Relaxed structures from a DFT study of the etch step (*O)Si(CH3)3 + H2O(g) → *OH + Si(CH3)3(OH)(g) (H2O breaking the last Si-O back bond) on α-cristobalite SiO2(101) with 2.4 OSiMe3 and 2.4 OH per nm²

They can include metastable forms and reference structures, such as a clean host or a free molecule. Learned potentials proposed many of the starting structures, and made any amorphous part.

A slab (C12H50O65Si36), relaxed in r2SCAN+rVV10 with the first 40 atoms held:
163
Lattice="12.8567 0 0 -2.0524 12.6918 0 0 0 25" pbc="T T F"
H 7.08 2.814 6
H 3.353 5.987 6
H -0.375 9.16 6
H 8.755 12.333 6
H 1.73 0.184 6.474
H 10.859 3.357 6.474
H 7.132 6.53 6.474
H 3.405 9.703 6.474
O 5.86 1.102 7.332
O 2.133 4.275 7.332
O 11.262 7.448 7.332
O 7.535 10.621 7.332
Si 6.589 2.542 7.355
Si 2.862 5.715 7.355
Si -0.866 8.888 7.355
Si 8.264 12.061 7.355
Si 2.254 0.295 7.843
O 9.267 0.518 7.774
Si 11.383 3.467 7.843
O 5.539 3.691 7.774
Si 7.656 6.64 7.843
O 1.812 6.864 7.774
Si 3.929 9.813 7.843
O 10.941 10.037 7.774
O 0 2.816 7.898
O 9.129 5.989 7.898
O 5.402 9.162 7.898
O 1.675 12.335 7.898
Si 5.232 0.017 8.345
O 2.383 1.84 8.29
Si 1.505 3.19 8.345
O 11.512 5.013 8.29
Si 10.634 6.363 8.345
O 7.785 8.186 8.29
Si 6.907 9.536 8.345
O 4.058 11.358 8.29
O 7.806 2.577 8.414
O 4.078 5.75 8.414
O 0.351 8.923 8.414
O 9.481 12.096 8.414
Si 9.104 1.725 8.83
Si 1.649 8.067 8.837
O 10.412 2.672 8.866
Si 5.375 4.89 8.851
O 6.681 5.844 8.866
O 2.953 9.021 8.867
Si 10.777 11.236 8.852
O -0.772 12.187 8.866
O 5.302 0.631 9.835
O 1.539 3.813 9.841
O 10.688 7.005 9.827
O 6.904 10.126 9.863
O 8.884 1.127 10.305
O 5.175 4.286 10.335
O 1.437 7.462 10.313
O 10.562 10.659 10.346
O 9.481 5.136 11.172
Si 4.798 0.244 11.313
O 0.441 1.915 11.256
Si 1.08 3.398 11.332
Si 10.187 6.587 11.303
O 2.053 11.474 11.252
O 5.77 8.299 11.363
Si 6.458 9.756 11.379
O 11.066 0.59 11.703
Si 9.588 1.225 11.748
O 3.704 1.326 11.787
O 7.323 3.737 11.795
Si 5.828 4.352 11.814
O 3.59 6.914 11.767
Si 2.101 7.521 11.78
O 9.105 7.657 11.834
O -0.153 10.115 11.786
Si -1.656 10.706 11.831
O -0.04 4.421 11.89
O 5.393 10.838 11.954
Si 8.832 4.11 12.244
Si 12.538 0.923 12.287
O 9.708 2.75 12.272
O 5.932 5.873 12.344
O 11.428 6.581 12.332
O 2.173 9.049 12.32
Si 1.35 10.434 12.271
O 6.025 0.283 12.363
O 2.327 3.464 12.356
Si 5.06 7.242 12.372
O 7.725 9.803 12.383
O -1.562 12.222 12.398
O 8.665 0.378 12.752
Si 3.58 2.559 12.83
O 4.916 3.47 12.816
Si -0.153 5.729 12.839
O 1.18 6.639 12.756
O 10.308 9.807 12.826
Si 8.971 8.894 12.872
Si 5.281 12.169 12.861
O 8.929 4.726 13.74
O 12.483 1.564 13.776
O 1.41 11.007 13.799
H 12.186 2.474 13.876
H 8.412 5.511 13.947
O 5.037 7.736 13.895
H 1.112 11.905 13.981
O 3.337 1.935 14.284
H 4.426 8.424 14.264
O -0.319 5.29 14.379
O 8.752 8.325 14.351
O 5.151 11.869 14.451
H 0.183 8.393 14.596
H 8.296 2.323 14.681
H 2.723 9.893 14.782
H 11.332 8.104 14.93
H 6.586 2.025 14.992
H 4.141 10.398 14.991
H 7.995 11.566 15.048
O 3.588 9.606 15.108
H 10.323 0.605 15.168
H 6.364 9.749 15.154
H 6.76 6.115 15.299
C -0.518 7.995 15.335
C 7.596 1.875 15.386
H 2.361 6.354 15.377
C 7.749 12.457 15.63
Si 7.955 0.07 15.677
H 1.026 3.342 15.686
Si -0.08 6.23 15.744
Si 3.131 2.065 15.922
Si 8.089 8.129 15.859
H 4.174 4.307 16.012
H 8.315 5.629 16.027
H 0.7 1.655 16.067
C 7.513 6.369 16.052
C 6.65 9.282 16.096
C 1.715 6.178 16.241
H -0.443 8.627 16.223
H 2.411 12.68 16.182
H 7.676 2.439 16.32
C 1.36 2.495 16.289
H 0.684 12.351 16.345
H 5.329 3.072 16.502
H 5.775 8.747 16.468
C 3.527 0.373 16.594
C 4.283 3.375 16.572
H 8.161 12.32 16.633
H 2.001 5.229 16.694
H 10.642 5.473 16.731
H 6.899 10.069 16.808
H 9.805 9.531 16.948
C 11.686 5.477 17.049
H 7.02 6.275 17.024
H 1.925 6.97 16.966
H 10.215 7.824 17.138
C 9.391 8.535 17.127
H 11.981 4.439 17.226
H 4.791 11.168 17.248
H 1.24 2.762 17.343
C 5.116 12.209 17.276
H 6.298 0.133 17.513
H 4.068 3.594 17.621
H 3.622 0.38 17.683
H 11.753 6.012 17.998
H 8.936 8.538 18.122
H 5.824 12.316 18.101

A slab (C12H50O65Si36), relaxed in r2SCAN+rVV10 with the first 40 atoms held:
163
Lattice="12.8567 0 0 -2.0524 12.6918 0 0 0 25" pbc="T T F"
H 7.08 2.814 6
H 3.353 5.987 6
H -0.375 9.16 6
H 8.755 12.333 6
H 1.73 0.184 6.474
H 10.859 3.357 6.474
H 7.132 6.53 6.474
H 3.405 9.703 6.474
O 5.86 1.102 7.332
O 2.133 4.275 7.332
O 11.262 7.448 7.332
O 7.535 10.621 7.332
Si 6.589 2.542 7.355
Si 2.862 5.715 7.355
Si -0.866 8.888 7.355
Si 8.264 12.061 7.355
Si 2.254 0.295 7.843
O 9.267 0.518 7.774
Si 11.383 3.467 7.843
O 5.539 3.691 7.774
Si 7.656 6.64 7.843
O 1.812 6.864 7.774
Si 3.929 9.813 7.843
O 10.941 10.037 7.774
O 0 2.816 7.898
O 9.129 5.989 7.898
O 5.402 9.162 7.898
O 1.675 12.335 7.898
Si 5.232 0.017 8.345
O 2.383 1.84 8.29
Si 1.505 3.19 8.345
O 11.512 5.013 8.29
Si 10.634 6.363 8.345
O 7.785 8.186 8.29
Si 6.907 9.536 8.345
O 4.058 11.358 8.29
O 7.806 2.577 8.414
O 4.078 5.75 8.414
O 0.351 8.923 8.414
O 9.481 12.096 8.414
Si 9.101 1.72 8.836
Si 5.378 4.889 8.848
Si 1.65 8.069 8.841
Si 10.78 11.239 8.846
O 10.409 2.669 8.865
O 6.678 5.85 8.866
O 2.957 9.017 8.865
O -0.773 12.192 8.865
O 5.277 0.65 9.83
O 1.534 3.818 9.839
O 10.649 6.977 9.843
O 6.927 10.155 9.846
O 8.873 1.096 10.301
O 5.21 4.27 10.329
O 1.443 7.495 10.332
O 10.599 10.643 10.335
Si 4.889 0.196 11.327
O 0.488 1.894 11.256
Si 1.127 3.374 11.338
O 9.61 5.075 11.313
O 5.936 8.243 11.323
O 2.224 11.394 11.259
Si 10.263 6.546 11.354
Si 6.553 9.736 11.36
O 11.12 0.533 11.578
Si 9.634 1.146 11.721
O 3.666 6.973 11.662
O -0.046 10.141 11.717
O 7.396 3.735 11.78
Si 5.886 4.295 11.799
Si 2.157 7.529 11.778
Si -1.557 10.696 11.79
O 3.758 1.183 11.922
O 0.033 4.383 11.963
O 9.176 7.578 11.966
O 5.453 10.733 11.998
Si 12.554 0.881 12.241
O 6.188 0.28 12.277
O 9.757 2.657 12.267
O 2.421 3.414 12.299
Si 8.896 4.031 12.334
O 11.582 6.619 12.281
Si 5.135 7.217 12.279
O 7.859 9.812 12.305
Si 1.434 10.433 12.299
O 5.921 5.814 12.363
O 2.217 9.022 12.405
O -1.505 12.206 12.374
O 8.792 0.247 12.757
O 4.995 3.374 12.777
O 1.325 6.57 12.762
O 10.444 9.763 12.786
Si 3.636 2.502 12.851
Si -0.054 5.731 12.857
Si 9.078 8.912 12.866
Si 5.364 12.101 12.866
O 12.402 1.488 13.735
H 11.95 2.332 13.836
O 5.094 7.741 13.823
O 1.42 11.075 13.79
O 8.952 4.521 13.856
H 1.079 11.97 13.895
H 4.712 8.602 14.017
H 8.265 5.093 14.282
O 3.351 2.017 14.359
O -0.279 5.36 14.402
O 8.803 8.507 14.411
O 5.136 11.774 14.421
H 7.409 2.151 14.515
H 0.136 8.343 14.556
H 11.245 8.222 14.748
H 5.702 1.813 14.81
H 6.449 6.337 14.806
H 7.828 6.986 14.809
H 9.073 11.593 14.824
H 3.456 5.067 14.933
O 7.355 6.189 15.108
C -0.66 8.057 15.25
C 6.695 1.774 15.254
H 10.555 10.792 15.344
H 0.709 3.482 15.371
H 6.264 10.035 15.4
H 4.952 4.287 15.465
C 9.515 10.984 15.618
C 3.898 4.439 15.713
Si 7.194 0.062 15.777
H 9.603 0.611 15.753
Si 3.055 2.778 15.819
Si -0.396 6.291 15.782
Si 8.626 9.368 15.848
H 0.816 1.816 15.937
H 6.726 2.469 16.097
C 1.218 2.823 16.074
H 2.016 6.695 16.147
H -0.593 8.744 16.097
H 10.151 5.528 16.221
H 6.394 8.452 16.189
C 6.798 9.467 16.162
C 8.897 0.248 16.504
H 9.512 11.584 16.53
H 2.992 11.802 16.524
H 3.848 4.992 16.652
C 1.195 6.298 16.748
C 11.1 5.491 16.76
H 11.353 4.437 16.901
H 7.248 12.03 16.941
C 3.991 11.891 16.955
H 0.973 3.145 17.089
H 1.489 5.321 17.126
H 6.595 9.923 17.133
H 4.36 10.879 17.139
H 3.363 0.752 17.202
H 4.846 1.712 17.2
C 3.76 1.769 17.21
H 10.415 8.277 17.222
H 8.847 1.004 17.293
H 8.878 7.406 17.318
C 9.335 8.396 17.262
H 1.069 6.964 17.607
H 10.961 5.939 17.744
H 3.906 12.399 17.918
H 3.459 2.227 18.157
H 9.09 8.923 18.189

A slab (C12H50O65Si36), relaxed in r2SCAN+rVV10 with the first 40 atoms held:
163
Lattice="12.8567 0 0 -2.0524 12.6918 0 0 0 25" pbc="T T F"
H 7.08 2.814 6
H 3.353 5.987 6
H -0.375 9.16 6
H 8.755 12.333 6
H 1.73 0.184 6.474
H 10.859 3.357 6.474
H 7.132 6.53 6.474
H 3.405 9.703 6.474
O 5.86 1.102 7.332
O 2.133 4.275 7.332
O 11.262 7.448 7.332
O 7.535 10.621 7.332
Si 6.589 2.542 7.355
Si 2.862 5.715 7.355
Si -0.866 8.888 7.355
Si 8.264 12.061 7.355
Si 2.254 0.295 7.843
O 9.267 0.518 7.774
Si 11.383 3.467 7.843
O 5.539 3.691 7.774
Si 7.656 6.64 7.843
O 1.812 6.864 7.774
Si 3.929 9.813 7.843
O 10.941 10.037 7.774
O 0 2.816 7.898
O 9.129 5.989 7.898
O 5.402 9.162 7.898
O 1.675 12.335 7.898
Si 5.232 0.017 8.345
O 2.383 1.84 8.29
Si 1.505 3.19 8.345
O 11.512 5.013 8.29
Si 10.634 6.363 8.345
O 7.785 8.186 8.29
Si 6.907 9.536 8.345
O 4.058 11.358 8.29
O 7.806 2.577 8.414
O 4.078 5.75 8.414
O 0.351 8.923 8.414
O 9.481 12.096 8.414
Si 9.102 1.722 8.837
Si 5.377 4.888 8.849
Si 1.65 8.07 8.842
Si 10.778 11.238 8.849
O 10.41 2.669 8.866
O 6.678 5.848 8.867
O 2.957 9.018 8.865
O -0.773 12.191 8.865
O 5.282 0.643 9.832
O 1.538 3.814 9.839
O 10.653 6.973 9.841
O 6.941 10.168 9.837
O 8.864 1.125 10.313
O 5.195 4.268 10.33
O 1.443 7.501 10.335
O 10.582 10.651 10.339
Si 4.818 0.246 11.323
O 0.405 1.947 11.27
Si 1.067 3.418 11.332
O 9.509 5.126 11.312
Si 10.191 6.588 11.343
O 5.819 8.309 11.275
Si 6.489 9.78 11.335
O 2.09 11.47 11.269
O 11.056 0.564 11.66
Si 9.577 1.201 11.756
O 3.716 1.307 11.84
Si 5.838 4.337 11.813
O 3.605 6.977 11.763
Si 2.107 7.573 11.803
O -0.123 10.132 11.795
Si -1.625 10.72 11.819
O 7.331 3.737 11.85
O -0.023 4.475 11.878
O 9.111 7.667 11.869
O 5.39 10.824 11.895
O 6.074 0.304 12.333
Si 12.511 0.918 12.271
O 9.709 2.716 12.296
O 2.323 3.466 12.347
O 5.916 5.875 12.312
O 11.471 6.65 12.325
Si 5.104 7.263 12.275
Si 1.367 10.472 12.323
Si 8.836 4.085 12.362
O 2.192 9.083 12.382
O 7.739 9.83 12.35
O -1.542 12.244 12.366
O 8.686 0.332 12.776
Si 3.569 2.566 12.842
O 4.903 3.483 12.819
Si -0.131 5.772 12.839
O 1.218 6.664 12.783
O 10.328 9.833 12.813
Si 5.29 12.131 12.845
Si 8.986 8.932 12.865
O 12.409 1.518 13.774
O 5.163 7.793 13.819
O 1.385 11.102 13.82
H 11.965 2.363 13.895
O 8.908 4.623 13.87
H 1.034 11.991 13.939
H 4.859 8.681 14.03
O 3.301 1.994 14.325
H 8.196 5.148 14.301
O -0.319 5.317 14.368
O 8.725 8.43 14.369
O 5.102 11.695 14.382
H -0.036 8.364 14.62
H 7.337 2.102 14.656
H 6.631 6.71 14.731
H 11.1 8.048 14.84
H 5.641 1.667 14.883
H 3.721 4.909 15.248
O 6.991 5.953 15.218
H 9.164 11.413 15.153
C 6.625 1.643 15.348
C -0.782 7.969 15.317
H 0.758 3.521 15.384
H 6.215 5.406 15.388
H 6.257 9.965 15.453
H 10.581 10.48 15.622
H 9.58 0.526 15.668
H 5.066 3.871 15.763
Si -0.338 6.22 15.773
H 2.087 6.681 15.802
Si 5.138 12.614 15.778
Si 3.017 2.596 15.854
Si 8.56 9.108 15.883
C 9.542 10.693 15.882
H 0.695 1.864 15.982
C 4.034 4.16 15.979
C 1.198 2.826 16.098
H 6.607 2.266 16.246
H 6.248 8.37 16.233
H -0.77 8.621 16.194
C 6.744 9.343 16.204
C 8.915 0.131 16.441
H 10.335 5.283 16.404
C 1.361 6.317 16.533
H 3.038 11.579 16.551
H 7.305 11.913 16.837
H 3.139 0.372 16.919
C 11.321 5.323 16.872
H 1.72 5.372 16.933
H 9.532 11.177 16.861
H 11.666 4.294 17.003
H 3.999 4.614 16.971
C 4.042 11.691 16.963
C 3.575 1.355 17.116
H 0.999 3.192 17.108
H 8.682 6.967 17.079
H 4.444 10.688 17.123
H 8.886 0.869 17.248
H 4.655 1.241 17.166
H 10.228 7.815 17.232
C 9.15 7.946 17.203
H 6.595 9.808 17.181
H 1.34 7.041 17.354
H 11.218 5.773 17.86
H 3.962 12.179 17.936
H 3.225 1.671 18.103
H 8.834 8.344 18.173

A slab (C12H50O65Si36), relaxed in r2SCAN+rVV10 with the first 40 atoms held:
163
Lattice="12.8567 0 0 -2.0524 12.6918 0 0 0 25" pbc="T T F"
H 7.08 2.814 6
H 3.353 5.987 6
H -0.375 9.16 6
H 8.755 12.333 6
H 1.73 0.184 6.474
H 10.859 3.357 6.474
H 7.132 6.53 6.474
H 3.405 9.703 6.474
O 5.86 1.102 7.332
O 2.133 4.275 7.332
O 11.262 7.448 7.332
O 7.535 10.621 7.332
Si 6.589 2.542 7.355
Si 2.862 5.715 7.355
Si -0.866 8.888 7.355
Si 8.264 12.061 7.355
Si 2.254 0.295 7.843
O 9.267 0.518 7.774
Si 11.383 3.467 7.843
O 5.539 3.691 7.774
Si 7.656 6.64 7.843
O 1.812 6.864 7.774
Si 3.929 9.813 7.843
O 10.941 10.037 7.774
O 0 2.816 7.898
O 9.129 5.989 7.898
O 5.402 9.162 7.898
O 1.675 12.335 7.898
Si 5.232 0.017 8.345
O 2.383 1.84 8.29
Si 1.505 3.19 8.345
O 11.512 5.013 8.29
Si 10.634 6.363 8.345
O 7.785 8.186 8.29
Si 6.907 9.536 8.345
O 4.058 11.358 8.29
O 7.806 2.577 8.414
O 4.078 5.75 8.414
O 0.351 8.923 8.414
O 9.481 12.096 8.414
Si 9.104 1.725 8.83
Si 1.649 8.067 8.837
O 10.412 2.671 8.866
Si 5.375 4.89 8.851
O 6.681 5.844 8.865
O 2.953 9.021 8.866
Si 10.777 11.236 8.852
O -0.772 12.187 8.866
O 5.297 0.634 9.835
O 1.54 3.812 9.841
O 10.689 7.004 9.827
O 6.905 10.127 9.863
O 8.882 1.129 10.306
O 5.176 4.285 10.335
O 1.439 7.46 10.312
O 10.564 10.657 10.345
O 9.5 5.122 11.169
Si 4.809 0.237 11.316
O 0.461 1.903 11.254
Si 1.092 3.39 11.334
Si 10.198 6.577 11.303
O 2.075 11.462 11.252
O 5.79 8.287 11.361
Si 6.469 9.747 11.379
O 11.076 0.592 11.679
Si 9.595 1.217 11.745
O 3.712 1.307 11.81
O 7.332 3.736 11.784
Si 5.835 4.345 11.813
O 3.601 6.913 11.755
Si 2.11 7.513 11.776
O 9.114 7.639 11.845
O -0.143 10.117 11.775
Si -1.648 10.699 11.828
O -0.032 4.403 11.902
O 5.401 10.819 11.963
Si 8.839 4.104 12.242
Si 12.543 0.916 12.279
O 9.708 2.74 12.281
O 5.936 5.865 12.349
O 11.445 6.573 12.326
O 2.176 9.038 12.323
Si 1.36 10.426 12.268
O 6.047 0.28 12.351
O 2.342 3.457 12.353
Si 5.069 7.236 12.369
O 7.742 9.797 12.374
O -1.562 12.213 12.4
O 8.686 0.355 12.749
Si 3.591 2.552 12.84
O 4.931 3.456 12.815
Si -0.141 5.719 12.842
O 1.197 6.621 12.751
O 10.324 9.791 12.822
Si 8.983 8.885 12.872
Si 5.294 12.158 12.861
O 8.928 4.727 13.735
O 12.475 1.558 13.766
O 1.418 11 13.796
H 12.173 2.467 13.863
H 8.411 5.513 13.935
O 5.039 7.736 13.89
H 1.111 11.894 13.98
O 3.345 1.948 14.301
H 4.427 8.423 14.259
O -0.308 5.294 14.385
O 8.759 8.326 14.354
O 5.153 11.867 14.451
H 8.19 2.318 14.611
H 0.214 8.395 14.573
H 2.726 9.892 14.782
H 11.363 8.117 14.921
H 6.496 2.021 15.003
H 4.147 10.389 14.996
O 3.589 9.6 15.11
H 10.271 0.646 15.153
H 6.387 9.767 15.161
H 7.992 11.596 15.183
H 6.78 6.12 15.333
C -0.484 8.006 15.32
C 7.522 1.888 15.358
H 2.388 6.343 15.355
Si 7.912 0.097 15.682
H 1.018 3.364 15.661
Si -0.052 6.243 15.741
C 7.712 12.527 15.68
Si 3.088 2.034 15.934
Si 8.106 8.141 15.867
H 0.645 1.686 16.034
H 8.35 5.644 16.034
H 4.225 4.225 16.106
C 7.543 6.378 16.074
C 6.66 9.287 16.1
C 1.746 6.18 16.225
H -0.399 8.647 16.202
H 2.291 12.597 16.184
C 1.322 2.508 16.267
H 7.639 2.482 16.269
H 0.549 12.325 16.284
H 5.78 8.745 16.451
C 3.408 0.313 16.573
H 5.289 2.936 16.66
C 4.257 3.286 16.665
H 2.027 5.232 16.684
H 8.111 12.492 16.697
H 10.67 5.517 16.753
H 6.896 10.065 16.827
H 1.968 6.977 16.941
H 9.802 9.574 16.946
C 11.717 5.512 17.061
H 7.067 6.28 17.054
H 10.252 7.875 17.121
C 9.412 8.568 17.123
H 12.002 4.473 17.246
H 1.192 2.776 17.32
H 4.803 11.172 17.263
C 5.055 12.233 17.269
H 6.19 0.101 17.458
H 3.467 0.293 17.664
H 3.984 3.51 17.699
H 11.799 6.056 18.004
H 8.969 8.556 18.123
H 5.725 12.412 18.114

A slab (C9H40O64Si35), relaxed in r2SCAN+rVV10 with the first 40 atoms held:
148
Lattice="12.8567 0 0 -2.0524 12.6918 0 0 0 25" pbc="T T F"
H 7.08 2.814 6
H 3.353 5.987 6
H -0.375 9.16 6
H 8.755 12.333 6
H 1.73 0.184 6.474
H 10.859 3.357 6.474
H 7.132 6.53 6.474
H 3.405 9.703 6.474
O 5.86 1.102 7.332
O 2.133 4.275 7.332
O 11.262 7.448 7.332
O 7.535 10.621 7.332
Si 6.589 2.542 7.355
Si 2.862 5.715 7.355
Si -0.866 8.888 7.355
Si 8.264 12.061 7.355
Si 2.254 0.295 7.843
O 9.267 0.518 7.774
Si 11.383 3.467 7.843
O 5.539 3.691 7.774
Si 7.656 6.64 7.843
O 1.812 6.864 7.774
Si 3.929 9.813 7.843
O 10.941 10.037 7.774
O 0 2.816 7.898
O 9.129 5.989 7.898
O 5.402 9.162 7.898
O 1.675 12.335 7.898
Si 5.232 0.017 8.345
O 2.383 1.84 8.29
Si 1.505 3.19 8.345
O 11.512 5.013 8.29
Si 10.634 6.363 8.345
O 7.785 8.186 8.29
Si 6.907 9.536 8.345
O 4.058 11.358 8.29
O 7.806 2.577 8.414
O 4.078 5.75 8.414
O 0.351 8.923 8.414
O 9.481 12.096 8.414
Si 9.104 1.723 8.841
Si 5.376 4.893 8.85
Si 1.651 8.068 8.848
O 10.41 2.672 8.866
O 6.682 5.845 8.865
O 2.955 9.021 8.864
Si 10.775 11.236 8.857
O -0.773 12.187 8.866
O 5.299 0.613 9.843
O 1.521 3.794 9.847
O 10.699 6.978 9.832
O 6.921 10.179 9.824
O 8.871 1.163 10.332
O 5.16 4.333 10.348
O 1.466 7.502 10.348
O 10.54 10.675 10.356
O 5.572 8.437 11.246
Si 4.665 0.333 11.297
O 0.191 2.063 11.313
Si 0.945 3.497 11.325
O 9.302 5.265 11.258
Si 10.08 6.684 11.287
Si 6.316 9.876 11.282
O 1.804 11.623 11.263
O 3.65 1.541 11.63
O 9.031 7.864 11.625
O -0.099 4.658 11.741
O 5.268 11.026 11.705
Si 9.439 1.311 11.834
O 10.902 0.643 11.922
Si 5.726 4.467 11.857
Si 1.994 7.669 11.867
Si 11.088 10.784 11.878
O 7.2 3.824 11.952
O 3.473 7.04 12.034
O -0.288 10.151 11.953
O 9.576 2.85 12.318
O 5.852 6.018 12.318
O 2.099 9.215 12.33
O 5.811 0.312 12.441
Si 12.41 1.016 12.376
O 2.14 3.518 12.414
Si 8.717 4.22 12.353
O 11.245 6.686 12.404
Si 5.012 7.394 12.355
O 7.515 9.891 12.363
Si 1.221 10.574 12.356
O -1.665 12.323 12.372
O 8.422 0.523 12.803
Si 3.461 2.658 12.783
O 4.728 3.666 12.841
Si -0.283 5.852 12.819
O 0.983 6.861 12.824
Si 8.802 8.996 12.757
Si 5.111 12.199 12.815
O 10.106 9.942 12.857
O 5.261 8.024 13.846
O 12.474 1.612 13.883
O 8.84 4.828 13.852
O 1.324 11.187 13.852
H 12.189 2.518 14.037
H 8.672 5.766 13.994
H 4.84 8.87 14.043
H 1.144 12.124 13.982
O 3.287 1.885 14.179
O 8.479 8.245 14.171
O -0.44 5.23 14.294
O 5.033 11.555 14.289
H 7.533 8.196 14.366
H 8.089 12.027 14.637
H -0.79 8.269 14.992
H 10.493 7.527 15.282
H 7.867 10.417 15.329
H 8.056 1.606 15.386
C 7.672 11.479 15.485
H 1.792 6.79 15.716
C 11.514 7.601 15.659
Si 5.863 11.85 15.712
Si 3.321 2.079 15.829
H 1.163 3.253 15.811
H 5.474 3.307 15.827
H 4.113 4.422 15.786
Si -0.517 5.942 15.805
H 4.778 0.084 15.956
C 7.712 0.948 16.188
H 0.945 1.56 16.229
C 4.473 3.488 16.224
H 6.678 1.206 16.418
C 1.585 2.43 16.391
H 10.362 4.623 16.421
C 1.22 6.195 16.433
H 8.229 11.783 16.376
C 3.918 0.456 16.517
H 1.087 12.383 16.46
H 1.756 5.26 16.597
H 11.469 8.086 16.638
H 5.254 9.658 16.684
H 11.837 3.795 16.932
C 11.353 4.771 16.858
C 5.098 10.704 16.962
H 4.021 10.87 17.044
H 8.314 1.171 17.073
H 4.559 3.639 17.303
H 1.544 2.701 17.449
H 1.207 6.741 17.379
H 4.213 0.549 17.565
H 11.223 5.157 17.872
H 5.537 10.848 17.952

A slab (C9H40O64Si35), relaxed in r2SCAN+rVV10 with the first 40 atoms held:
148
Lattice="12.8567 0 0 -2.0524 12.6918 0 0 0 25" pbc="T T F"
H 7.08 2.814 6
H 3.353 5.987 6
H -0.375 9.16 6
H 8.755 12.333 6
H 1.73 0.184 6.474
H 10.859 3.357 6.474
H 7.132 6.53 6.474
H 3.405 9.703 6.474
O 5.86 1.102 7.332
O 2.133 4.275 7.332
O 11.262 7.448 7.332
O 7.535 10.621 7.332
Si 6.589 2.542 7.355
Si 2.862 5.715 7.355
Si -0.866 8.888 7.355
Si 8.264 12.061 7.355
Si 2.254 0.295 7.843
O 9.267 0.518 7.774
Si 11.383 3.467 7.843
O 5.539 3.691 7.774
Si 7.656 6.64 7.843
O 1.812 6.864 7.774
Si 3.929 9.813 7.843
O 10.941 10.037 7.774
O 0 2.816 7.898
O 9.129 5.989 7.898
O 5.402 9.162 7.898
O 1.675 12.335 7.898
Si 5.232 0.017 8.345
O 2.383 1.84 8.29
Si 1.505 3.19 8.345
O 11.512 5.013 8.29
Si 10.634 6.363 8.345
O 7.785 8.186 8.29
Si 6.907 9.536 8.345
O 4.058 11.358 8.29
O 7.806 2.577 8.414
O 4.078 5.75 8.414
O 0.351 8.923 8.414
O 9.481 12.096 8.414
Si 9.102 1.723 8.841
Si 1.652 8.069 8.849
O 10.41 2.671 8.866
Si 5.376 4.893 8.85
O 6.682 5.844 8.865
O 2.956 9.02 8.864
Si 10.775 11.236 8.858
O -0.774 12.187 8.865
O 5.29 0.615 9.844
O 1.521 3.794 9.849
O 10.688 6.978 9.833
O 6.945 10.179 9.819
O 8.856 1.162 10.329
O 5.159 4.336 10.35
O 1.467 7.507 10.35
O 10.548 10.671 10.357
O 5.599 8.414 11.223
Si 4.672 0.321 11.302
O 0.204 2.055 11.309
Si 0.955 3.49 11.331
O 9.325 5.248 11.271
Si 10.085 6.677 11.294
Si 6.328 9.86 11.267
O 1.813 11.61 11.263
O 3.654 1.516 11.666
O 9.03 7.846 11.651
O 5.26 11.001 11.657
Si 9.437 1.289 11.828
O -0.091 4.643 11.766
O 10.906 0.631 11.879
O 7.207 3.822 11.94
Si 5.731 4.463 11.858
Si 2.003 7.669 11.868
Si 11.091 10.781 11.88
O 3.485 7.046 12.021
O -0.284 10.151 11.965
O 9.567 2.823 12.331
O 5.854 6.011 12.331
Si 5.025 7.394 12.348
O 2.1 9.212 12.344
O 5.83 0.294 12.433
Si 12.403 1.008 12.36
O 2.152 3.507 12.418
Si 8.723 4.203 12.357
O 11.263 6.689 12.396
O 7.515 9.889 12.36
Si 1.226 10.573 12.366
O -1.666 12.32 12.373
O 8.439 0.471 12.793
Si 3.471 2.651 12.803
O 4.741 3.655 12.843
Si -0.273 5.852 12.828
O 1.002 6.849 12.824
Si 8.799 8.996 12.768
Si 5.121 12.155 12.786
O 10.105 9.94 12.856
O 5.273 8.047 13.828
O 12.432 1.604 13.867
O 8.841 4.809 13.858
O 1.335 11.199 13.857
H 12.151 2.512 14.016
H 8.656 5.743 14.001
H 4.891 8.916 14.001
H 1.163 12.139 13.982
O 3.302 1.909 14.219
O 8.471 8.273 14.194
O 5.048 11.456 14.234
O -0.443 5.259 14.313
H 7.524 8.223 14.382
H -0.743 8.315 14.88
H 8.037 12 14.853
H 10.521 7.641 15.233
H 8.329 1.609 15.429
H 6.585 1.383 15.456
H 1.021 3.35 15.64
C 11.551 7.698 15.587
H 7.729 10.435 15.613
H 3.975 4.573 15.652
H 1.798 6.828 15.74
C 7.535 11.508 15.69
Si 5.718 11.905 15.7
Si -0.528 6.023 15.801
C 7.522 1.053 15.911
Si 3.206 2.228 15.85
H 5.335 3.495 15.958
H 0.821 1.674 16.14
C 4.293 3.694 16.219
C 1.432 2.567 16.281
H 10.3 4.792 16.435
H 4.811 0.439 16.46
C 1.202 6.253 16.454
H -1.315 8.23 16.542
H 1.103 12.524 16.468
H 1.719 5.313 16.643
H 8.009 11.861 16.61
C 3.783 0.69 16.721
H 5.029 9.829 16.838
C 11.292 4.918 16.876
H 3.737 11.029 16.905
H 7.499 1.344 16.965
H 11.741 3.929 16.981
C 4.818 10.893 16.975
H 1.337 2.893 17.32
H 4.255 3.955 17.28
H 1.18 6.816 17.391
H 3.738 0.822 17.805
H 11.168 5.339 17.877
H 5.128 11.161 17.988
